Relaxed structures: P63/mmc WSe2(0001) on F-43m BeS(111)B

4 cells of WSe2(0001) on 4 of BeS(111)B, with [1-210] along [10-1]; the film is strained by +4.3% and +4.3% in the plane and −1.9% along its normal. The learned potential PET-MAD placed the film on the substrate, for up to three pairs of terminations. DFT then relaxed up to 6 Å on each side of the interface, with the rest of the substrate held and the rest of the film rigid, and the same atoms of each slab alone.

The interface (32 Be, 32 S, 32 Se and 16 W atoms), relaxed in r2SCAN+rVV10:
112
Lattice="6.8798 0 0 -3.4399 5.9581 0 0 0 60.48" pbc="T T F"
Be 1.721 1.104 7.417
Be 0.097 3.919 7.416
Be 3.347 3.92 7.417
S -0.061 1.952 7.502
S 3.503 1.951 7.502
S -1.717 4.966 7.523
S 1.722 5.04 7.502
Be -0.001 1.982 9.604
Be 3.446 1.982 9.604
Be 1.723 4.965 9.604
Be -1.718 4.963 9.693
S -0.001 0.001 10.338
S 3.446 0 10.337
S 1.723 2.977 10.343
S 5.162 2.973 10.338
Be 0 0 12.437
Be 3.44 0 12.437
Be -1.72 2.979 12.437
Be 1.72 2.979 12.437
S 1.72 0.993 13.139
S 5.16 0.993 13.139
S 0 3.972 13.139
S 3.44 3.972 13.139
Be 1.72 0.993 15.245
Be 5.16 0.993 15.245
Be 0 3.972 15.245
Be 3.44 3.972 15.245
S 0 1.986 15.947
S 3.44 1.986 15.947
S -1.72 4.965 15.947
S 1.72 4.965 15.947
Be 0 1.986 18.054
Be 3.44 1.986 18.054
Be -1.72 4.965 18.054
Be 1.72 4.965 18.054
S 0 0 18.756
S 3.44 0 18.756
S -1.72 2.979 18.756
S 1.72 2.979 18.756
Be 0 0 20.863
Be 3.44 0 20.863
Be -1.72 2.979 20.863
Be 1.72 2.979 20.863
S 1.72 0.993 21.565
S 5.16 0.993 21.565
S 0 3.972 21.565
S 3.44 3.972 21.565
Be 1.719 0.996 23.671
Be 5.162 0.996 23.671
Be 0.001 3.972 23.671
Be 3.441 3.974 23.661
S 3.441 1.987 24.339
S -1.718 4.968 24.339
S 1.72 4.968 24.34
S 0.001 1.988 24.446
Be 3.442 1.904 26.423
Be -1.643 5.012 26.423
Be 1.647 5.013 26.423
Be 0.003 1.99 26.582
S 3.442 0.005 27.213
S 1.779 3.017 27.223
S 5.105 3.016 27.222
S 3.442 5.897 27.221
Be 3.443 3.978 28.021
Se 1.724 1.008 30.279
Se 5.17 1.008 30.279
Se 0.007 3.982 30.28
Se 3.447 3.985 30.332
W 0.008 1.999 31.912
W 3.447 1.968 31.903
W -1.685 4.995 31.903
W 1.7 4.995 31.903
Se 1.729 1.006 33.534
Se 5.165 1.006 33.534
Se 0.007 3.988 33.533
Se 3.447 3.986 33.495
Se 0.009 2 36.745
Se 3.448 2 36.745
Se -1.711 4.979 36.745
Se 1.729 4.979 36.745
W 1.729 1.007 38.366
W 5.169 1.007 38.366
W 0.009 3.986 38.366
W 3.449 3.986 38.366
Se 0.009 1.999 39.986
Se 3.449 1.999 39.986
Se -1.711 4.978 39.986
Se 1.729 4.978 39.986
Se 1.731 1.005 43.163
Se 5.171 1.005 43.163
Se 0.011 3.984 43.163
Se 3.451 3.984 43.163
W 0.011 1.998 44.784
W 3.451 1.998 44.784
W -1.709 4.977 44.784
W 1.731 4.977 44.784
Se 1.731 1.004 46.404
Se 5.171 1.004 46.404
Se 0.011 3.983 46.404
Se 3.451 3.983 46.404
Se 0.017 2.005 49.751
Se 3.457 2.005 49.751
Se -1.703 4.984 49.751
Se 1.737 4.984 49.751
W 1.737 1.011 51.367
W 5.177 1.011 51.367
W 0.017 3.99 51.367
W 3.457 3.99 51.367
Se 0.019 2.005 52.986
Se 3.459 2.005 52.986
Se -1.701 4.984 52.986
Se 1.739 4.984 52.986

The strained slab of P63/mmc WSe2(0001) alone (32 Se and 16 W atoms), relaxed in r2SCAN+rVV10:
48
Lattice="6.8798 0 0 -3.4399 5.9581 0 0 0 35.84" pbc="T T F"
Se 1.767 1.045 6.545
Se 5.207 1.045 6.545
Se 0.047 4.024 6.545
Se 3.487 4.024 6.545
W 0.047 2.038 8.164
W 3.487 2.038 8.164
W -1.673 5.017 8.164
W 1.767 5.017 8.164
Se 1.767 1.045 9.783
Se 5.207 1.045 9.783
Se 0.047 4.024 9.783
Se 3.487 4.024 9.783
Se 0.042 2.039 13.088
Se 3.481 2.039 13.088
Se -1.678 5.018 13.088
Se 1.761 5.018 13.088
W 1.762 1.047 14.708
W 5.202 1.047 14.708
W 0.042 4.026 14.708
W 3.482 4.026 14.708
Se 0.042 2.039 16.329
Se 3.482 2.039 16.329
Se -1.678 5.018 16.329
Se 1.762 5.018 16.329
Se 1.764 1.045 19.506
Se 5.204 1.045 19.506
Se 0.044 4.024 19.506
Se 3.484 4.024 19.506
W 0.044 2.038 21.126
W 3.484 2.038 21.126
W -1.676 5.017 21.126
W 1.764 5.017 21.126
Se 1.764 1.044 22.746
Se 5.204 1.044 22.746
Se 0.044 4.023 22.746
Se 3.484 4.023 22.746
Se 0.05 2.045 26.093
Se 3.49 2.045 26.093
Se -1.67 5.024 26.093
Se 1.77 5.024 26.093
W 1.77 1.051 27.709
W 5.21 1.051 27.709
W 0.05 4.03 27.709
W 3.49 4.03 27.709
Se 0.052 2.045 29.328
Se 3.492 2.045 29.328
Se -1.668 5.024 29.328
Se 1.772 5.024 29.328

The interface (32 Be, 32 S, 32 Se and 16 W atoms), relaxed in r2SCAN+rVV10:
112
Lattice="6.8798 0 0 -3.4399 5.9581 0 0 0 61.44" pbc="T T F"
S 3.459 2.033 6.522
Be 3.447 1.997 8.396
Be 0.004 2.036 9.122
Be -1.67 4.938 9.124
Be 1.678 4.935 9.121
S -3.435 5.955 9.336
S 3.445 0.038 9.393
S 1.755 2.959 9.406
S 5.135 2.96 9.405
Be -1.714 2.978 11.556
Be 1.723 2.978 11.556
Be -3.437 5.956 11.574
Be 0.004 5.957 11.55
S 1.722 0.99 12.213
S 5.165 0.99 12.213
S 0.005 3.972 12.225
S 3.444 3.972 12.215
Be 1.72 0.993 14.339
Be 5.16 0.993 14.339
Be 0 3.972 14.339
Be 3.44 3.972 14.339
S 0 1.986 15.042
S 3.44 1.986 15.042
S -1.72 4.965 15.042
S 1.72 4.965 15.042
Be 0 1.986 17.148
Be 3.44 1.986 17.148
Be -1.72 4.965 17.148
Be 1.72 4.965 17.148
S 0 0 17.85
S 3.44 0 17.85
S -1.72 2.979 17.85
S 1.72 2.979 17.85
Be 0 0 19.957
Be 3.44 0 19.957
Be -1.72 2.979 19.957
Be 1.72 2.979 19.957
S 1.72 0.993 20.659
S 5.16 0.993 20.659
S 0 3.972 20.659
S 3.44 3.972 20.659
Be 1.72 0.993 22.765
Be 5.16 0.993 22.765
Be 0 3.972 22.765
Be 3.44 3.972 22.765
S 0 1.986 23.468
S 3.44 1.986 23.468
S -1.72 4.965 23.468
S 1.72 4.965 23.468
Be 0 1.965 25.578
Be 3.44 1.985 25.566
Be -1.737 4.973 25.578
Be 1.737 4.973 25.578
S 3.44 5.956 26.245
S -1.704 2.987 26.277
S 1.704 2.987 26.277
S 0 5.938 26.276
Be 3.44 0.428 28.306
Be 2.094 2.76 28.306
Be 4.786 2.759 28.306
Be 3.439 5.954 28.357
S 1.701 0.979 29.132
S 5.178 0.979 29.132
S 3.44 3.989 29.132
Se 1.712 2.951 32.324
Se 5.17 2.951 32.324
Se 0.001 5.914 32.324
Se 3.441 5.925 32.331
W 0.001 1.952 33.947
W 3.441 1.952 33.93
W -1.719 4.932 33.947
W 1.722 4.932 33.947
Se 1.726 2.943 35.557
Se 5.157 2.943 35.557
Se 0.001 5.929 35.557
Se 3.441 5.925 35.564
Se 1.722 0.957 38.785
Se 5.162 0.957 38.785
Se 0.002 3.936 38.785
Se 3.442 3.936 38.785
W 0.003 1.95 40.406
W 3.443 1.95 40.406
W -1.717 4.929 40.406
W 1.723 4.929 40.406
Se 1.722 0.956 42.026
Se 5.162 0.956 42.026
Se 0.002 3.935 42.026
Se 3.442 3.935 42.026
Se 0.002 1.947 45.203
Se 3.442 1.947 45.203
Se -1.718 4.926 45.203
Se 1.722 4.926 45.203
W 1.722 0.954 46.824
W 5.162 0.954 46.824
W 0.002 3.933 46.824
W 3.442 3.933 46.824
Se 0.001 1.946 48.444
Se 3.441 1.946 48.444
Se -1.719 4.925 48.444
Se 1.721 4.925 48.444
Se 1.731 0.952 51.791
Se 5.171 0.952 51.791
Se 0.011 3.931 51.791
Se 3.451 3.931 51.791
W 0.01 1.944 53.407
W 3.45 1.944 53.407
W -1.71 4.923 53.407
W 1.73 4.923 53.407
Se 1.732 0.95 55.026
Se 5.172 0.95 55.026
Se 0.012 3.929 55.026
Se 3.452 3.929 55.026
